Relaxed crystal structures

AgZn(SeO4)2 (C2/m), relaxed in r2SCAN:
{"group": "C2/m", "cell": {"a": 8.257, "b": 5.569, "c": 6.933, "beta": 92.29}, "sites": [["Ag", "2a", 0, 0, 0], ["Zn", "2c", 0, 0, 0.5], ["Se", "4i", 0.3505, 0, 0.2685], ["O", "4i", 0.2379, 0, 0.4558], ["O", "4i", 0.2524, 0, 0.0556], ["O", "8j", 0.0315, 0.2582, 0.7251]]}

RbGdZnO3 (Cmcm), relaxed in r2SCAN:
{"group": "Cmcm", "cell": {"a": 3.569, "b": 12.643, "c": 9.291}, "sites": [["Rb", "4c", 0, 0.2716, 0.25], ["Gd", "4a", 0, 0, 0], ["Zn", "4c", 0, 0.5482, 0.25], ["O", "4c", 0, 0.962, 0.25], ["O", "8f", 0, 0.3916, 0.5626]]}

CuZnW2O8 (P1), relaxed in r2SCAN:
{"group": "P1", "cell": {"a": 4.688, "b": 4.884, "c": 5.808, "alpha": 88.83, "beta": 85.09, "gamma": 88.15}, "sites": [["Cu", "1a", 0, 0, 0], ["Zn", "1a", 0.9919, 0.485, 0.6511], ["W", "1a", 0.4917, 0.5083, 0.1599], ["W", "1a", 0.5128, 0.0003, 0.5175], ["O", "1a", 0.2388, 0.149, 0.7252], ["O", "1a", 0.2492, 0.6704, 0.9769], ["O", "1a", 0.289, 0.6886, 0.4508], ["O", "1a", 0.2891, 0.2024, 0.2498], ["O", "1a", 0.7225, 0.3128, 0.4427], ["O", "1a", 0.7217, 0.8235, 0.2225], ["O", "1a", 0.7504, 0.8315, 0.6982], ["O", "1a", 0.7666, 0.3416, 0.9657]]}

Zn2MnPd2O8 (C2/m), relaxed in r2SCAN:
{"group": "C2/m", "cell": {"a": 9.649, "b": 5.927, "c": 5.028, "beta": 100.17}, "sites": [["Zn", "4i", 0.2981, 0, 0.9238], ["Mn", "2a", 0, 0, 0], ["Pd", "4h", 0, 0.2504, 0.5], ["O", "4i", 0.105, 0, 0.3533], ["O", "4i", 0.3886, 0, 0.6099], ["O", "8j", 0.1176, 0.2223, 0.8734]]}

ZnMnSi2O6 (C2/c), relaxed in r2SCAN:
{"group": "C2/c", "cell": {"a": 9.824, "b": 9.385, "c": 5.346, "beta": 111.02}, "sites": [["Zn", "4e", 0, 0.2356, 0.25], ["Mn", "4e", 0, 0.8936, 0.25], ["Si", "8f", 0.1959, 0.417, 0.72], ["O", "8f", 0.1179, 0.2656, 0.6177], ["O", "8f", 0.1263, 0.0868, 0.1608], ["O", "8f", 0.145, 0.4754, 0.9613]]}

ZnMnSi2O6 (C2/c), relaxed in r2SCAN:
{"group": "C2/c", "cell": {"a": 9.82, "b": 9.027, "c": 5.317, "beta": 109.98}, "sites": [["Zn", "4e", 0, 0.8991, 0.25], ["Mn", "4e", 0, 0.259, 0.25], ["Si", "8f", 0.2964, 0.0877, 0.2585], ["O", "8f", 0.1204, 0.088, 0.1469], ["O", "8f", 0.3723, 0.2453, 0.3551], ["O", "8f", 0.3535, 0.018, 0.0276]]}

CuZnW2O8 (P-1), relaxed in r2SCAN:
{"group": "P-1", "cell": {"a": 9.363, "b": 4.89, "c": 5.778, "alpha": 88.98, "beta": 85.91, "gamma": 88.31}, "sites": [["Cu", "2i", -0.0013, 0.7527, 0.6602], ["Zn", "2i", 0.5009, 0.7562, 0.6777], ["W", "2i", 0.2447, 0.2567, 0.834], ["W", "2i", 0.7438, 0.2491, 0.81], ["O", "2i", 0.1176, 0.9113, 0.3889], ["O", "2i", 0.6212, 0.8945, 0.3694], ["O", "2i", 0.1234, 0.4311, 0.6554], ["O", "2i", 0.6236, 0.4023, 0.6176], ["O", "2i", 0.1434, 0.4351, 0.1326], ["O", "2i", 0.6413, 0.4288, 0.0952], ["O", "2i", 0.1441, 0.9496, 0.9172], ["O", "2i", 0.6387, 0.9357, 0.8867]]}
